Relaxed structures: Pm-3m Ca3PN(110) on I-42d CuGaSe2(110)

3 cells of Ca3PN(110) on 2 of CuGaSe2(110), with [1-11] along [1-10]; the film is strained by −2.8% and −4.0% in the plane and +1.8% along its normal. The learned potential PET-MAD placed the film on the substrate, for up to three pairs of terminations. DFT then relaxed up to 6 Å on each side of the interface, with the rest of the substrate held and the rest of the film rigid, and the same atoms of each slab alone.

The interface (63 Ca, 24 Cu, 24 Ga, 21 N, 21 P and 48 Se atoms), relaxed in r2SCAN+rVV10:
201
Lattice="4.6083 6.4309 0 -8.9742 6.4309 0 0 0 60.48" pbc="T T F"
Se -3.401 2.473 6.793
Se -5.584 8.904 6.793
Se -7.938 5.701 7.135
Se -1.146 5.7 7.135
Cu -1.494 3.41 7.739
Ga -5.898 6.819 7.713
Ga 0.893 6.819 7.713
Cu -3.676 9.841 7.739
Cu -6.474 9.459 8.935
Cu 0.317 9.459 8.935
Se 0.098 2.423 9.148
Se -4.485 5.522 9.143
Se 2.306 5.522 9.143
Ga -2.25 6.434 9.132
Ga 4.541 6.435 9.132
Se -2.085 8.853 9.148
Ga -1.067 3.226 11.103
Se -7.863 5.647 11.123
Se -1.071 5.647 11.123
Cu -5.586 6.423 11.088
Cu 1.205 6.423 11.088
Se -5.537 8.832 11.079
Se 1.254 8.832 11.079
Ga -3.25 9.657 11.103
Cu 0 0 13.082
Se 0.021 2.399 13.097
Ga -4.487 3.215 13.082
Ga 2.304 3.215 13.082
Se -4.448 5.639 13.066
Se 2.343 5.639 13.066
Cu -2.183 6.431 13.082
Se -2.161 8.83 13.097
Se -1.07 5.615 15.044
Se -3.253 12.045 15.044
Se -3.356 2.424 15.075
Cu -1.091 3.215 15.059
Ga -5.579 6.431 15.059
Ga 1.213 6.431 15.059
Se -5.539 8.855 15.075
Cu -3.274 9.646 15.059
Ga 0 0 17.037
Se 0.039 2.424 17.022
Cu -4.487 3.215 17.037
Cu 2.304 3.215 17.037
Ga -2.183 6.431 17.037
Se -2.144 8.855 17.022
Se -4.466 5.615 17.053
Se 2.326 5.615 17.053
Ga -1.091 3.215 19.015
Se -7.843 5.639 19.031
Se -1.052 5.639 19.031
Cu -5.579 6.431 19.015
Cu 1.213 6.431 19.015
Se -5.557 8.83 19
Se 1.234 8.83 19
Ga -3.274 9.646 19.015
Cu 0 0 20.993
Se 0.021 2.399 21.008
Ga -4.487 3.215 20.993
Ga 2.304 3.215 20.993
Se -4.448 5.639 20.978
Se 2.343 5.639 20.978
Cu -2.183 6.431 20.993
Se -2.161 8.83 21.008
Se -3.356 2.424 22.986
Cu -1.091 3.215 22.971
Se -1.07 5.615 22.956
Ga -5.579 6.431 22.971
Ga 1.213 6.431 22.971
Se -5.539 8.855 22.986
Cu -3.274 9.646 22.971
Se -3.253 12.045 22.956
Se 0.025 2.413 24.903
Cu 2.25 3.291 24.886
Se -4.429 5.554 24.92
Ga -2.173 6.451 24.948
Se -2.135 8.865 24.926
Se 2.303 5.662 24.997
Cu 0.143 9.584 25.024
Ga -4.366 12.848 24.95
Se -5.563 8.804 26.744
Ga -1.211 3.193 26.83
Cu -5.527 6.422 26.838
Se -7.83 5.635 26.936
Se -0.992 5.62 26.911
Ga -3.303 9.617 26.935
Cu 1.353 6.44 27.099
Se 1.145 8.847 27.101
Cu -2.605 6.533 28.343
Cu 4.021 6.551 28.311
Se -0.111 2.404 28.802
Se -4.701 5.721 28.95
Se -2.1 8.813 28.881
Se 2.215 5.303 29.016
Ga -6.451 9.206 29.001
Ga -4.155 3.451 29.329
Ca 0.735 7.075 30.791
Ca -4.012 7.715 30.973
N -3.835 2.944 31.077
Ca -8.097 7.568 31.144
Ca -1.436 3.544 31.414
Ca -1.695 10.133 31.558
Ca -6.061 10.419 31.708
N -3.864 9.733 32.249
N 0.714 3.233 32.26
P -1.578 6.585 32.592
P 2.968 6.767 32.736
P -6.038 6.483 32.781
Ca 0.579 4.995 33.844
Ca -3.765 5.111 33.921
Ca -3.731 11.476 33.855
Ca 0.731 8.235 33.997
Ca 0.602 1.934 34.144
Ca -3.958 8.374 34.079
Ca 2.945 6.509 35.645
Ca -1.576 6.646 35.641
Ca -6.112 6.522 35.693
N -8.374 6.577 35.741
N -3.836 6.575 35.694
N 0.68 6.619 35.663
P -1.652 3.404 35.861
P -6.082 9.793 35.943
P -1.512 9.784 35.869
Ca 0.622 1.757 37.392
Ca -3.865 4.973 37.392
Ca 0.662 4.973 37.392
Ca -3.825 8.188 37.392
Ca 0.703 8.188 37.392
Ca -3.785 11.403 37.392
N -3.886 3.365 39.082
Ca -1.622 3.365 39.082
N 0.642 3.365 39.082
P -6.109 6.58 39.082
P -1.581 6.58 39.082
P 2.946 6.58 39.082
Ca -6.069 9.796 39.082
N -3.805 9.796 39.082
Ca -1.541 9.796 39.082
Ca 0.622 1.757 40.773
Ca -3.865 4.973 40.773
Ca 0.662 4.973 40.773
Ca -3.825 8.188 40.773
Ca 0.703 8.188 40.773
Ca -3.785 11.403 40.773
P -1.622 3.365 42.463
N -8.373 6.58 42.463
Ca -6.109 6.58 42.463
N -3.845 6.58 42.463
Ca -1.581 6.58 42.463
N 0.682 6.58 42.463
Ca 2.946 6.58 42.463
P -6.069 9.796 42.463
P -1.541 9.796 42.463
Ca 0.622 1.757 44.153
Ca -3.865 4.973 44.153
Ca 0.662 4.973 44.153
Ca -3.825 8.188 44.153
Ca 0.703 8.188 44.153
Ca -3.785 11.403 44.153
N -3.886 3.365 45.844
Ca -1.622 3.365 45.844
N 0.642 3.365 45.844
P -6.109 6.58 45.844
P -1.581 6.58 45.844
P 2.946 6.58 45.844
Ca -6.069 9.796 45.844
N -3.805 9.796 45.844
Ca -1.541 9.796 45.844
Ca 0.622 1.757 47.534
Ca -3.865 4.973 47.534
Ca 0.662 4.973 47.534
Ca -3.825 8.188 47.534
Ca 0.703 8.188 47.534
Ca -3.785 11.403 47.534
P -1.628 3.398 49.101
P -6.074 9.829 49.101
P -1.547 9.829 49.101
Ca -6.107 6.53 49.228
Ca -1.58 6.53 49.228
Ca 2.948 6.53 49.228
N -8.37 6.594 49.231
N -3.843 6.594 49.231
N 0.684 6.594 49.231
Ca 0.621 1.984 50.718
Ca -3.826 8.415 50.718
Ca 0.702 8.415 50.718
Ca -3.849 5.076 51.042
Ca 0.679 5.076 51.042
Ca -3.768 11.507 51.042
P -6.096 6.632 52.304
P -1.568 6.632 52.304
P 2.959 6.632 52.304
N -3.883 3.199 52.726
N 0.644 3.199 52.726
N -3.803 9.63 52.726
Ca -1.617 3.713 52.966
Ca -6.064 10.144 52.966
Ca -1.537 10.144 52.966
Ca 0.624 1.201 53.724
Ca -3.822 7.632 53.724
Ca 0.705 7.632 53.724

The strained slab of Pm-3m Ca3PN(110) alone (63 Ca, 21 N and 21 P atoms), relaxed in r2SCAN+rVV10:
105
Lattice="4.6083 6.4309 0 -8.9742 6.4309 0 0 0 35.84" pbc="T T F"
Ca 0.621 1.151 6.662
Ca -3.819 7.58 6.664
Ca 0.701 7.577 6.666
Ca -1.538 10.135 7.431
Ca -1.623 3.686 7.456
Ca -6.064 10.114 7.459
N -3.893 3.158 7.633
N 0.639 3.159 7.636
N -3.801 9.591 7.633
P -6.099 6.613 8.053
P -1.574 6.602 8.06
P 2.955 6.607 8.056
Ca 0.675 5.071 9.348
Ca -3.859 5.07 9.35
Ca -3.77 11.502 9.35
Ca 0.612 1.968 9.658
Ca -3.815 8.399 9.658
Ca 0.683 8.399 9.658
N -8.374 6.59 11.136
N -3.846 6.59 11.136
N 0.68 6.589 11.137
P -1.631 3.399 11.223
Ca -6.109 6.541 11.158
Ca -1.583 6.523 11.163
Ca 2.944 6.535 11.155
P -6.074 9.832 11.22
P -1.547 9.834 11.228
Ca 0.619 1.752 12.852
Ca -3.868 4.968 12.852
Ca 0.66 4.968 12.852
Ca -3.827 8.183 12.852
Ca 0.7 8.183 12.852
Ca -3.787 11.399 12.852
N -3.888 3.36 14.542
Ca -1.624 3.36 14.542
N 0.639 3.36 14.542
P -6.111 6.576 14.542
P -1.584 6.576 14.542
P 2.944 6.576 14.542
Ca -6.071 9.791 14.542
N -3.807 9.791 14.542
Ca -1.544 9.791 14.542
Ca 0.619 1.752 16.233
Ca -3.868 4.968 16.233
Ca 0.66 4.968 16.233
Ca -3.827 8.183 16.233
Ca 0.7 8.183 16.233
Ca -3.787 11.399 16.233
P -1.624 3.36 17.923
N -8.375 6.576 17.923
Ca -6.111 6.576 17.923
N -3.848 6.576 17.923
Ca -1.584 6.576 17.923
N 0.68 6.576 17.923
Ca 2.944 6.576 17.923
P -6.071 9.791 17.923
P -1.544 9.791 17.923
Ca 0.619 1.752 19.613
Ca -3.868 4.968 19.613
Ca 0.66 4.968 19.613
Ca -3.827 8.183 19.613
Ca 0.7 8.183 19.613
Ca -3.787 11.399 19.613
N -3.888 3.36 21.304
Ca -1.624 3.36 21.304
N 0.639 3.36 21.304
P -6.111 6.576 21.304
P -1.584 6.576 21.304
P 2.944 6.576 21.304
Ca -6.071 9.791 21.304
N -3.807 9.791 21.304
Ca -1.544 9.791 21.304
Ca 0.619 1.752 22.994
Ca -3.868 4.968 22.994
Ca 0.66 4.968 22.994
Ca -3.827 8.183 22.994
Ca 0.7 8.183 22.994
Ca -3.787 11.399 22.994
P -1.63 3.394 24.561
P -6.077 9.824 24.561
P -1.549 9.824 24.561
Ca -6.109 6.525 24.688
Ca -1.582 6.525 24.688
Ca 2.945 6.525 24.688
N -8.373 6.589 24.691
N -3.845 6.589 24.691
N 0.682 6.589 24.691
Ca 0.618 1.979 26.178
Ca -3.828 8.41 26.178
Ca 0.699 8.41 26.178
Ca -3.851 5.071 26.502
Ca 0.676 5.071 26.502
Ca -3.77 11.502 26.502
P -6.098 6.628 27.764
P -1.571 6.628 27.764
P 2.957 6.628 27.764
N -3.886 3.195 28.186
N 0.642 3.195 28.186
N -3.805 9.626 28.186
Ca -1.62 3.709 28.426
Ca -6.066 10.139 28.426
Ca -1.539 10.139 28.426
Ca 0.622 1.197 29.184
Ca -3.825 7.628 29.184
Ca 0.703 7.628 29.184
